Relaxed structures: amorphous Si63Ca32Y5 oxynitride with 47% N

A learned potential made each cell by melting and quenching, and DFT then relaxed it at 0 K.

A cell of the glass, with its volume free (Ca14N28O31Si28Y2), relaxed in r2SCAN+rVV10:
103
Lattice="11.0159 0 0 0 11.0159 0 0 0 11.0159" pbc="T T T"
N 1.68 3.13 0.034
O 3.94 1.565 0.15
N 7.863 4.413 0.055
O 5.509 5.774 0.404
Si 9.097 3.317 0.481
O 2.403 8.367 0.466
N 5.436 10.013 0.543
O 8.318 1.853 0.637
Ca 9.148 8.463 0.783
Si 9.128 0.429 0.876
Si 2.656 2.082 0.936
Si 6.699 4.827 1.163
N 0.072 7.142 1.235
O 1.747 0.751 1.338
O 2.385 5.485 1.316
Ca 4.471 7.617 1.394
O 5.865 3.387 1.681
Si 1.306 8.133 1.732
O 9.959 3.741 1.778
Si 6.482 9.882 1.852
N 8.06 10.541 1.884
O 0.585 9.556 2.008
N 6.719 8.217 2.053
N 10.167 0.746 2.304
N 3.096 3.008 2.298
Si 0.738 0.061 2.504
N 7.208 5.432 2.634
Si 2.645 4.648 2.689
Si 4.686 3.333 2.837
Ca 10.227 5.788 2.959
O 2.404 7.886 3.012
Si 7.097 7.037 3.161
O 5.793 10.743 3.181
Si 8.764 0.249 3.311
N 4.26 4.962 3.275
Ca 0.148 2.688 3.567
N 1.384 4.816 3.748
N 7.812 1.595 3.869
N 1.237 0.316 4.038
O 8.458 7.192 4.014
O 5.631 7.199 4.114
Si 6.256 1.002 4.209
N 5.142 2.386 4.208
Y 7.602 3.888 4.282
O 8.977 10.227 4.529
Si 4.792 5.862 4.649
Si 2.404 7.947 4.683
O 9.675 4.282 4.775
Ca 5.281 9.336 5.003
O 0.882 7.639 5.223
Si 2.051 5.089 5.264
N 3.242 6.485 5.278
N 3.006 9.388 5.347
O 5.935 5.009 5.44
Si 2.158 10.901 5.358
O 6.059 0.292 5.645
Si 4.094 2.536 5.658
O 3.138 3.92 5.726
Ca 8.27 8.412 5.777
N 0.193 2.436 5.921
N 2.956 1.33 6
Ca 9.991 0.215 6.227
Si 10.451 3.928 6.232
N 0.767 5.217 6.431
Si 0.612 6.925 6.703
O 1.131 0.022 6.755
Si 1.398 1.724 6.892
O 6 8.362 6.902
O 4.987 2.803 6.98
O 10.113 7.348 7.016
N 9.228 3.83 7.417
Ca 3.698 8.377 7.631
Ca 5.689 0.79 7.743
Ca 6.565 4.457 7.663
O 1.573 7.502 7.88
N 8.925 9.514 7.896
N 7.897 6.753 8.015
Ca 3.219 3.993 8.124
O 9.232 1.008 8.206
Si 6.415 7.494 8.26
Si 9.136 7.897 8.269
N 1.458 2.464 8.4
Si 8.918 2.592 8.542
N 5.131 6.429 8.579
O 7.316 2.578 8.756
N 4.505 10.113 8.931
Si 8.739 10.675 9.107
Ca 9.294 5.327 9.39
O 5.091 3.919 9.546
O 7.079 10.955 9.467
Si 0.613 3.232 9.648
O 6.63 8.41 9.647
O 9.855 7.568 9.697
N 0.715 5.042 9.787
Si 4.859 5.465 9.911
Si 5.837 9.832 9.911
N 9.936 2.977 9.961
Y 0.951 7.272 10.048
O 3.198 5.544 10.06
N 9.569 10.542 10.567
Ca 6.131 2.152 10.684
Ca 3.225 10.507 10.782
Si 1.975 4.784 10.915

A cell of the glass, with its volume free (Ca14N26O30Si26Y2), relaxed in r2SCAN+rVV10:
98
Lattice="10.7092 0 0 0 10.7092 0 0 0 10.7092" pbc="T T T"
N 7.511 6.744 0.121
N 3.5 9.799 0.057
N 5.702 0.299 0.321
O 5.048 3.028 0.635
Si 4.053 0.703 0.67
O 8.861 3.848 0.651
O 5.333 8.21 0.8
Si 10.399 3.43 0.874
O 2.824 4.378 0.89
Si 6.024 6.733 0.925
Si 8.851 9.469 1.135
Ca 9.395 6.131 1.235
O 8.875 0.386 1.28
N 1.614 6.936 1.285
N 0.319 1.853 1.548
O 10.096 8.49 1.72
Si 1.823 5.245 1.825
N 0.304 4.585 1.961
O 7.617 9.022 2.023
Ca 3.668 8.409 2.118
O 3.846 0.881 2.305
Si 9.694 1.141 2.488
N 5.677 6.241 2.491
Si 0.787 8.059 2.515
O 1.781 9.316 2.641
Ca 6.287 0.056 2.754
Ca 4.708 3.184 2.836
O 6.945 3.948 3.107
Y 1.757 0.704 3.308
O 2.676 5.208 3.304
O 8.391 6.097 3.35
N 8.874 2.179 3.467
Si 6.859 5.551 3.46
O 10.292 10.708 3.488
O 4.869 9.075 3.841
Ca 8.716 8.415 3.885
N 0.322 7.397 3.994
Ca 9.866 4.356 4.112
O 6.072 1.909 4.162
Si 7.46 2.749 4.187
N 1.944 2.737 4.502
Si 2.33 4.335 4.699
Ca 4.353 6.653 4.654
O 7.132 10.006 4.849
O 6.273 5.528 4.989
Si 5.699 9.369 5.216
O 1.03 5.148 5.366
Si 0.951 6.826 5.442
O 1.325 0.451 5.523
N 8.114 3.328 5.661
O 3.539 4.633 5.722
Ca 9.448 0.942 5.816
O 2.432 7.434 5.817
O 8.387 7.875 5.941
O 5.66 7.94 6.024
Si 1.832 1.926 6.056
O 4.709 10.231 6.195
O 3.402 1.777 6.584
Ca 1.438 9.335 6.721
Y 6.943 6.349 6.848
N 0.022 7.01 6.938
Ca 5.066 3.392 7.034
Si 9.393 8.161 7.135
N 0.885 2.591 7.235
Si 8.313 3.483 7.323
Si 4.164 0.529 7.365
N 9.914 9.693 7.619
Ca 1.955 4.735 7.745
Ca 4.242 8.169 7.732
N 9.715 4.48 7.91
O 5.078 6.089 7.941
O 5.426 1.272 8.039
O 7.016 4.225 8.003
N 8.896 2.06 8.11
N 3.042 10.219 8.133
Si 10.005 6.081 8.297
Si 10.403 2.879 8.393
N 8.653 7.178 8.402
N 3.808 4.008 9.045
Ca 7.267 0.5 9.092
N 6.299 8.868 9.169
Si 4.232 5.642 9.27
N 2.897 6.652 9.287
Si 10.397 9.645 9.294
N 1.097 8.597 9.506
Si 2.244 9.944 9.596
O 0.208 6.116 9.695
Si 7.719 7.967 9.673
N 0.768 0.205 9.858
N 0.387 3.044 9.996
Si 1.541 7.085 10.14
N 8.917 9.235 10.154
Ca 6.902 4.082 10.366
Si 5.297 9.46 10.448
Si 3.637 3.328 10.576
O 5.163 5.737 10.612
Si 1.12 1.636 10.661
N 2.851 1.785 10.683

A cell of the glass, with its volume free (Ca13N26O29Si26Y2), relaxed in r2SCAN+rVV10:
96
Lattice="10.5419 0 0 0 10.5419 0 0 0 10.5419" pbc="T T T"
O 8.292 2.64 0.016
O 4.915 3.889 0.154
O 1.389 9.325 0.334
N 2.221 4.112 0.361
N 9.406 10.243 0.383
Si 8.46 4.238 0.485
N 7.674 7.894 0.511
Ca 6.091 2.111 0.571
N 3.299 7.492 0.723
Ca 5.268 6.005 0.768
O 0.796 1.718 1.053
Si 8.198 9.392 1.248
N 6.812 10.412 1.185
O 9.849 3.955 1.49
O 4.224 10.004 1.545
N 7.284 4.574 1.638
O 10.089 6.569 1.821
Y 9.29 1.523 1.917
Ca 2.351 0.542 1.99
Si 2.647 4.303 2.058
Si 3.754 8.39 2.059
Si 5.738 9.68 2.252
O 3.947 5.154 2.435
Si 10.342 5.147 2.5
Ca 7.691 6.781 2.627
N 5.352 8.001 2.599
O 1.376 5.017 2.78
N 5.586 2.657 2.919
N 8.681 9.506 2.926
Ca 0.483 8.255 2.974
N 2.738 2.822 3.107
Si 6.927 3.794 3.116
O 2.64 8.889 3.179
O 0.066 1.983 3.728
O 5.76 10.419 3.688
N 7.787 2.347 3.899
Si 4.274 3.009 3.951
O 9.627 5.016 3.972
Si 6.224 1.387 4.153
N 6.753 5.107 4.157
O 9.174 7.48 4.249
Si 1.518 2.626 4.346
Ca 4.607 6.184 4.359
Si 8.757 9.068 4.585
O 4.651 1.674 4.901
O 4.327 4.09 5.114
Si 9.667 6.2 5.13
N 10.176 9.803 5.212
Si 0.026 0.907 5.28
N 1.708 1.242 5.321
Ca 3.519 10.34 5.275
O 1.497 3.945 5.359
N 0.648 6.628 5.64
N 6.949 0.876 5.728
Si 8.106 2.199 5.681
Si 7.035 4.937 5.796
N 7.555 8.64 5.881
N 9.648 1.897 6.343
Si 1.599 5.382 6.256
O 3.139 6 6.332
N 8.441 5.959 6.296
N 7.359 3.469 6.541
N 5.916 6.041 6.605
O 2.807 8.78 6.635
Si 6.876 10.022 6.69
Si 7.309 7.165 6.848
Ca 5.207 2.582 7.017
O 5.305 9.435 7.027
Y 0.67 8.499 7.206
O 3.499 1.076 7.369
Ca 1.684 2.486 7.381
Si 4.369 5.781 7.453
O 0.997 4.894 7.681
Si 3.963 8.713 7.746
Ca 9.32 4.193 7.833
O 7.586 10.312 8.095
N 3.948 4.358 8.267
O 4.45 7.234 8.277
O 7.396 7.445 8.454
O 0.379 10.245 8.603
Ca 9.154 1.136 8.843
Si 3.811 0.79 8.927
O 1.952 7.637 8.89
O 5.36 1.18 9.2
O 0.282 2.817 9.22
N 3.663 9.604 9.211
N 9.954 7.883 9.324
Ca 6.233 9.423 9.615
N 2.897 2.018 9.768
Si 3.627 3.692 9.793
N 8.763 5.398 9.828
Si 8.491 7.124 9.754
Ca 0.783 5.946 9.855
Si 10.487 9.384 9.953
Si 2.626 8.475 10.095
Si 1.368 2.618 10.397

A cell of the glass, with its volume free (Ca13N26O29Si26Y2), relaxed in r2SCAN+rVV10:
96
Lattice="10.7628 0 0 0 10.7628 0 0 0 10.7628" pbc="T T T"
Si 3.679 7.585 0.13
Si 6.467 8.896 0.148
Si 10.487 1.168 0.279
O 10.194 7.246 0.255
N 7.608 7.669 0.326
Si 6.068 3.061 0.399
Si 1.027 6.827 0.379
O 3.8 6.013 0.467
Si 7.895 0.541 0.621
N 7.546 2.243 0.579
N 2.101 8.227 0.615
N 6.436 10.494 0.602
O 3.129 10.737 0.729
Ca 2.599 2.344 0.836
O 5.007 8.297 0.829
O 8.591 4.823 0.949
Ca 6.04 5.932 0.896
N 0.385 10.523 1.168
N 10.293 2.512 1.266
Si 8.783 3.274 1.293
Si 1.945 9.83 1.338
O 1.189 5.929 1.694
O 5.869 3.791 1.914
O 8.547 0.073 2.112
Y 9.031 6.561 2.337
Ca 4.929 0.213 2.415
Si 9.988 10.079 2.461
O 9.857 8.51 2.626
O 3.65 1.987 2.751
O 6.888 6.278 2.795
O 8.257 3.159 2.93
O 2.118 9.85 3.041
O 1.961 3.834 3.065
Si 1.288 5.355 3.212
Si 6.649 3.276 3.32
N 10.45 5.123 3.612
O 6.185 1.781 3.714
Ca 10.395 2.688 3.699
Si 2.82 2.687 3.919
N 10.337 0.063 3.951
O 1.614 1.58 4.247
Si 1.216 10.753 4.198
N 2.177 6.27 4.338
Ca 7.861 0.141 4.44
Si 6.849 6.209 4.4
Ca 3.402 8.337 4.397
N 5.161 10.072 4.622
N 6.589 4.347 4.734
N 8.427 6.471 4.899
N 5.643 7.218 5.02
Si 9.739 5.455 5.09
N 3.502 3.131 5.366
O 1.848 10.072 5.547
O 9.262 3.9 5.578
Si 5.787 8.847 5.637
Y 5.196 1.268 5.849
Si 7.683 3.599 5.924
Ca 4.511 5.294 5.939
Si 1.53 6.406 5.876
O 7.527 1.977 6.009
O 7.3 9.354 6.084
N 10.729 6.119 6.322
N 2.717 6.816 6.939
Ca 8.51 7.668 6.857
Si 3.053 2.823 7.039
N 4.743 8.766 7.087
Si 2.02 10.752 7.089
N 3.277 1.105 7.217
O 7.521 4.194 7.434
O 0.555 0.75 7.466
N 4.339 3.73 7.755
Si 3.168 8.232 7.76
N 1.648 3.349 7.858
N 6.332 6.523 8.027
N 2.109 9.457 8.138
O 5.921 1.598 8.25
Ca 8.153 1.499 8.361
Si 0.603 2.145 8.391
Ca 10.623 4.928 8.362
Si 5.486 7.891 8.382
O 9.904 2.789 8.541
Si 7.137 5.218 8.667
O 9.296 8.309 8.83
Si 5.241 2.957 8.91
Ca 3.223 5.31 9.066
O 8.613 5.849 9.193
N 3.952 7.685 9.215
O 6.212 9.065 9.269
Ca 4.464 0.095 9.435
Ca 0.165 9.634 9.413
N 6.299 4.173 9.767
O 1.275 6.03 9.78
O 0.969 1.464 9.921
Si 8.846 7.323 10.018
N 9.172 0.411 10.242
N 4.653 2.4 10.468

A cell of the glass, with its volume free (Ca13N27O31Si27Y3), relaxed in r2SCAN+rVV10:
101
Lattice="11.0756 0 0 0 11.0756 0 0 0 11.0756" pbc="T T T"
N 1.712 5.685 0.277
O 6.042 6.649 0.261
O 9.378 4.514 0.435
O 3.918 10.283 0.35
Si 11.065 10.745 0.537
Ca 6.388 3.282 0.728
O 8.91 6.955 0.822
O 10.475 9.137 0.791
O 7.715 9.517 0.844
Si 3.226 5.1 0.856
Si 2.508 9.679 1.045
Si 8.666 1.48 1.34
O 1.425 10.873 1.349
N 9.733 0.209 1.451
Ca 0.428 4.013 1.537
Si 8.833 5.552 1.644
O 2.707 3.676 1.734
Si 9.089 9.673 1.67
O 7.154 1.096 1.83
Ca 5.707 9.347 1.782
N 4.644 5.024 1.894
Si 6.02 6.087 1.882
N 7.303 5.025 2.171
N 4.952 2.229 2.519
N 2.963 9.021 2.478
O 9.093 2.487 2.603
Si 4.065 3.605 2.745
N 10.082 5.51 2.804
N 5.925 7.374 2.991
Si 6.163 1.263 3.135
O 9.036 9.257 3.233
O 5.765 10.806 3.456
N 3.292 6.559 3.817
Ca 10.424 7.634 3.798
Si 2.674 8.126 3.857
Ca 3.647 10.881 3.899
Si 8.762 2.268 4.212
O 0.385 3.587 4.156
Si 10.313 4.722 4.282
Si 4.877 7.305 4.274
O 2.426 1.487 4.523
N 7.081 1.93 4.513
N 3.912 3.864 4.47
Ca 6.681 4.524 4.625
O 1.336 8.293 4.739
O 8.964 3.813 4.799
O 4.081 8.732 4.808
O 9.658 1.145 4.944
Si 3.485 5.453 5.107
Si 3.491 2.411 5.364
O 10.479 5.916 5.388
Ca 8.388 9.951 5.44
O 4.777 1.397 5.59
Y 0.558 1.891 5.597
N 5.007 6.242 5.634
Si 6.37 1.476 6.12
N 2.246 5.43 6.197
O 6.926 7.892 6.446
O 9.934 8.334 6.422
O 6.722 11.017 6.553
N 2.799 2.707 6.844
Y 0.965 7.145 6.771
N 7.074 5.134 6.886
Si 6.125 6.531 6.991
Ca 8.968 6.325 7.085
O 0.329 3.566 7.156
Si 1.992 4.14 7.201
Ca 5.369 9.28 7.436
N 6.61 2.465 7.473
O 0.67 0.797 7.558
Si 9.904 8.89 7.973
Si 7.244 3.965 8.107
N 9.375 10.48 8.105
O 10.872 5.796 8.306
N 0.552 9.178 8.398
Si 10.623 4.203 8.5
N 5.677 6.974 8.604
Si 10.982 10.85 8.57
Ca 4.469 3.181 8.65
N 8.906 3.887 8.655
N 2.257 4.274 8.835
N 2.23 7.132 8.796
Ca 7.595 0.705 8.886
O 9.227 7.783 8.927
O 3.24 9.804 8.888
Y 1.577 1.999 9.207
Si 2.009 8.712 9.239
O 5.699 10.514 9.413
N 6.339 4.336 9.549
O 3.699 1.272 9.708
Si 2.444 5.715 9.717
N 10.986 3.325 9.939
Si 5.539 5.829 9.866
Si 4.178 10.81 9.865
N 0.294 0.302 10.109
Si 9.317 3.372 10.306
Ca 7.573 7.991 10.337
N 3.998 5.336 10.399
Ca 10.85 7.07 10.664
N 8.37 2.12 10.886
O 1.857 8.801 10.89

A cell of the glass, with its volume free (Ca14N26O30Si26Y2), relaxed in r2SCAN+rVV10:
98
Lattice="10.8448 0 0 0 10.8448 0 0 0 10.8448" pbc="T T T"
O 4.573 10.373 0.017
O 0.361 2.867 0.156
Ca 2.497 3.194 0.25
O 5.081 5.726 0.307
O 6.597 1.676 0.446
O 8.01 10.337 0.433
O 9.108 1.981 0.591
Si 3.275 9.615 0.553
Si 5.26 7.252 0.846
Si 7.934 0.994 1.082
Ca 1.876 6.391 1.062
O 7.366 4.28 1.26
N 3.757 8.093 1.331
O 4.035 2.019 1.412
Si 8.848 4.855 1.449
Ca 8.145 7.934 1.442
Si 10.385 2.478 1.534
Ca 0.66 10.155 1.708
Ca 5.915 9.923 1.782
O 1.755 4.083 2.163
O 6.105 7.238 2.197
N 3.009 10.364 2.173
O 0.203 1.339 2.415
N 9.827 3.778 2.441
N 9.071 6.152 2.597
O 9.652 9.434 2.573
N 7.969 0.924 2.748
Si 3.721 1.032 2.682
Ca 6.184 2.94 2.698
Si 3.179 8.779 2.936
N 1.732 8.065 3.333
Si 8.484 10.298 3.348
N 5.16 0.69 3.497
O 7.34 9.147 3.46
Si 2.201 3.479 3.599
O 2.708 1.865 3.677
Si 9.702 4.981 3.741
O 4.504 8.963 4.035
N 3.417 4.496 4.113
Ca 10.284 7.952 4.138
Ca 6.236 7.201 4.327
Ca 9.932 1.98 4.461
N 6.177 4.571 4.575
O 0.005 5.819 4.587
Si 5.187 10.419 4.737
O 1.075 3.297 4.8
Ca 2.165 6.311 4.796
O 9.168 10.617 4.843
N 8.919 4.116 5.023
Si 4.63 4.585 5.202
Si 7.454 4.604 5.666
N 6.613 10.249 5.833
O 4.428 6.168 5.871
N 4.168 0.013 6.113
O 7.575 6.272 6.105
Ca 2.335 1.869 6.223
Si 8.363 10.085 6.211
O 4.426 3.501 6.486
Ca 10.785 4.367 6.511
N 9.153 8.539 6.474
O 10.816 1.73 6.711
O 3.181 8.241 6.723
O 7.016 3.86 7.096
Si 5.702 0.077 7.159
Si 3.643 6.704 7.234
Si 8.32 7.259 7.181
Si 3.622 9.713 7.25
N 2.103 6.042 7.358
N 8.549 0.245 7.554
Si 5.593 3.191 7.646
O 2.211 10.285 7.862
Si 9.942 1.161 7.971
N 5.755 1.535 7.961
O 9.296 6.279 8.098
Ca 0.938 8.258 8.058
O 7.214 8.012 8.159
N 5.067 9.584 8.18
N 0.701 4.075 8.636
N 4.706 6.741 8.573
O 9.418 2.535 8.88
Si 1.626 5.452 8.919
Si 5.73 8.119 8.956
N 10.761 0.084 9.064
N 5.215 3.847 9.177
Si 1.595 0.042 9.376
Y 8.717 9.672 9.366
O 2.545 1.363 9.572
Si 10.431 3.569 9.718
Si 4.481 5.317 9.677
Si 9.878 6.388 9.707
N 0.676 6.674 9.7
Y 4.784 1.438 10.044
Ca 7.455 3.477 10.021
N 2.858 5.19 10.039
O 9.189 7.734 10.298
N 9.455 4.882 10.532
N 1.874 9.635 10.494
N 6.13 8.16 10.571
